Relaxed point defects in WGe2 (I4/mmm)

Each is one defect in a periodic cell, named by the atoms that it adds and removes. Nearby atoms may have rearranged, and its site needn't be the most stable one. Unless it was free, the lattice is the bulk crystal's, which may come from another functional.

Ga in place of one W atom (GaGe32W15), relaxed in r2SCAN:
48
Lattice="6.6466 6.6466 0 -6.6466 6.6466 0 0 -6.6466 8.1793" pbc="T T T"
Ga 0 0 0
W -3.323 3.323 0
W 0 3.321 0
W 3.323 3.323 0
W -3.326 6.647 0
W 0 6.647 0
W 3.326 6.647 0
W 0 9.973 0
Ge -1.708 1.708 1.339
Ge 1.708 1.708 1.339
Ge -4.939 4.939 1.339
Ge 4.939 4.939 1.339
Ge -1.667 4.979 1.342
Ge 1.667 4.979 1.342
Ge -1.667 8.314 1.342
Ge 1.667 8.314 1.342
Ge 0 0 2.797
Ge -3.323 3.323 2.762
Ge 0 3.328 2.763
Ge 3.323 3.323 2.762
Ge -3.319 6.647 2.763
Ge 0 6.647 2.764
Ge 3.319 6.647 2.763
Ge 0 9.966 2.763
W -4.983 1.664 4.1
W -1.664 1.664 4.079
W 1.664 1.664 4.079
W 4.983 1.664 4.1
W -4.983 4.983 4.079
W -1.664 4.983 4.1
W 1.664 4.983 4.1
W 4.983 4.983 4.079
Ge 0 -3.319 5.417
Ge -3.319 0 5.417
Ge 0 0 5.415
Ge 3.319 0 5.417
Ge -3.323 3.323 5.417
Ge 0 3.319 5.417
Ge 3.323 3.323 5.417
Ge 0 6.647 5.382
Ge -1.667 -1.667 6.837
Ge 1.667 -1.667 6.837
Ge -4.939 1.708 6.84
Ge -1.667 1.667 6.837
Ge 1.667 1.667 6.837
Ge 4.939 1.708 6.84
Ge -1.708 4.939 6.84
Ge 1.708 4.939 6.84

Ga in place of one Ge atom (GaGe31W16), relaxed in r2SCAN:
48
Lattice="6.6466 6.6466 0 -6.6466 6.6466 0 0 -6.6466 8.1793" pbc="T T T"
W -3.323 3.323 0.002
W 0 3.326 0.002
W 3.323 3.323 0.002
W -3.32 6.647 0.002
W 3.32 6.647 0.002
W 0 9.967 0.002
Ge -1.645 1.645 1.334
Ge 1.645 1.645 1.334
Ge -5.002 5.002 1.334
Ge -1.663 4.984 1.326
Ge 1.663 4.984 1.326
Ge 5.002 5.002 1.334
Ge -1.663 8.309 1.326
Ge 1.663 8.309 1.326
Ga 0 0 2.74
Ge -3.323 3.323 2.758
Ge 0 3.313 2.767
Ge 3.323 3.323 2.758
Ge -3.334 6.647 2.767
Ge 0 6.647 2.76
Ge 3.334 6.647 2.767
Ge 0 9.981 2.767
W -1.681 1.681 4.106
W 1.681 1.681 4.106
W -4.965 4.965 4.106
W -1.657 4.99 4.086
W 1.657 4.99 4.086
W 4.965 4.965 4.106
W -1.657 8.303 4.086
W 1.657 8.303 4.086
Ge 0 -3.325 5.418
Ge -3.325 0 5.418
Ge 0 0 5.358
Ge 3.325 0 5.418
Ge -3.323 3.323 5.414
Ge 0 3.325 5.418
Ge 3.323 3.323 5.414
Ge 0 6.647 5.414
Ge -1.656 -1.656 6.853
Ge 1.656 -1.656 6.853
Ge -4.98 1.666 6.857
Ge -1.656 1.656 6.853
Ge 1.656 1.656 6.853
Ge 4.98 1.666 6.857
Ge -1.666 4.98 6.857
Ge 1.666 4.98 6.857
W 0 0 8.171
W 0 6.647 8.158
